Relaxed structures: In0.9375Ga0.0625P/AlAs on AlAs(001)

Each layer is strained to the substrate's lattice, and an alloy is one quasirandom cell.

Bulk In0.9375Ga0.0625P, strained in its (001) plane (In0.9375Ga0.0625P), relaxed in r2SCAN+rVV10:
{"group": "Pmm2", "cell": {"a": 8.012, "b": 8.012, "c": 12.126}, "sites": [["Ga", "1d", 0.5, 0.5, 0.8128], ["In", "1a", 0, 0, 0.3125], ["In", "1a", 0, 0, 0.8124], ["In", "1b", 0, 0.5, 0.3123], ["In", "1b", 0, 0.5, 0.8125], ["In", "1c", 0.5, 0, 0.3127], ["In", "1c", 0.5, 0, 0.8124], ["In", "1d", 0.5, 0.5, 0.3124], ["In", "4i", 0.252, 0.2529, 0.06], ["In", "4i", 0.253, 0.2521, 0.565], ["P", "2e", 0.2499, 0, 0.9375], ["P", "2e", 0.2514, 0, 0.4398], ["P", "2f", 0.2502, 0.5, 0.4377], ["P", "2f", 0.2623, 0.5, 0.9296], ["P", "2g", 0, 0.2499, 0.6874], ["P", "2g", 0, 0.2513, 0.1852], ["P", "2h", 0.5, 0.2501, 0.1872], ["P", "2h", 0.5, 0.2625, 0.6955]]}

A superlattice of the two layers (24 Al, 24 As, 1 Ga, 23 In and 24 P atoms), relaxed in r2SCAN:
96
Lattice="8.0115 0 0 0 8.0115 0 0 0 35.1855" pbc="T T T"
In 0.004 0.004 0.742
In 4.002 0.004 0.742
In 0.004 4.002 0.742
In 4.002 4.002 0.742
P 2.003 0.013 2.28
P 6.009 0.005 2.262
P 2.003 3.993 2.28
P 6.009 4.001 2.262
In 2.003 2.003 3.838
In 6.009 2.003 3.799
In 2.003 6.009 3.792
In 6.009 6.009 3.782
P 4.011 6.009 5.311
P 8.006 6.009 5.311
P 4.028 2.003 5.356
P 7.989 2.003 5.356
In 4.032 4.027 6.863
In 7.985 4.027 6.863
In 4.032 7.99 6.863
In 7.985 7.99 6.863
P 2.003 0 8.344
P 2.003 4.005 8.344
P 6.009 4.107 8.445
P 6.009 7.911 8.445
In 2.003 2.003 9.862
In 6.009 2.003 9.861
In 2.003 6.009 9.861
Ga 6.009 6.009 9.862
P 4.106 6.009 11.279
P 7.911 6.009 11.279
P 0 2.003 11.38
P 4.006 2.003 11.38
In 4.027 4.032 12.861
In 7.991 4.032 12.861
In 4.027 7.985 12.861
In 7.991 7.985 12.861
P 2.003 4.029 14.37
P 6.009 4.012 14.414
P 2.003 7.988 14.37
P 6.009 8.005 14.414
In 2.003 2.003 15.884
In 6.009 2.003 15.928
In 2.003 6.009 15.927
In 6.009 6.009 15.943
P 0.012 2.003 17.461
P 3.993 2.003 17.461
P 0.005 6.009 17.481
P 4.001 6.009 17.481
Al 0.004 0.004 18.761
Al 4.001 0.004 18.761
Al 0.004 4.001 18.761
Al 4.001 4.001 18.761
As 2.003 0.002 20.177
As 6.009 0.003 20.168
As 2.003 4.004 20.177
As 6.009 4.003 20.168
Al 2.003 2.003 21.588
Al 6.009 2.003 21.584
Al 2.003 6.009 21.585
Al 6.009 6.009 21.579
As 4.007 2.003 22.999
As 8.01 2.003 22.999
As 4.007 6.009 22.996
As 8.01 6.009 22.996
Al -0.001 -0.001 24.411
Al 4.006 -0.001 24.411
Al -0.001 4.006 24.411
Al 4.006 4.006 24.411
As 2.003 0 25.823
As 6.009 0 25.824
As 2.003 4.006 25.823
As 6.009 4.006 25.824
Al 2.003 2.003 27.236
Al 6.009 2.003 27.237
Al 2.003 6.009 27.237
Al 6.009 6.009 27.237
As 0 2.003 28.65
As 4.006 2.003 28.65
As 0 6.009 28.65
As 4.006 6.009 28.65
Al -0.001 0 30.063
Al 4.006 0 30.063
Al -0.001 4.006 30.063
Al 4.006 4.006 30.063
As 2.003 -0.001 31.475
As 2.003 4.006 31.475
As 6.009 4.007 31.478
As 6.009 8.01 31.478
Al 2.003 2.003 32.888
Al 6.009 2.003 32.892
Al 2.003 6.009 32.891
Al 6.009 6.009 32.895
As 0.002 2.003 34.276
As 4.004 2.003 34.276
As 0.003 6.009 34.284
As 4.003 6.009 34.284
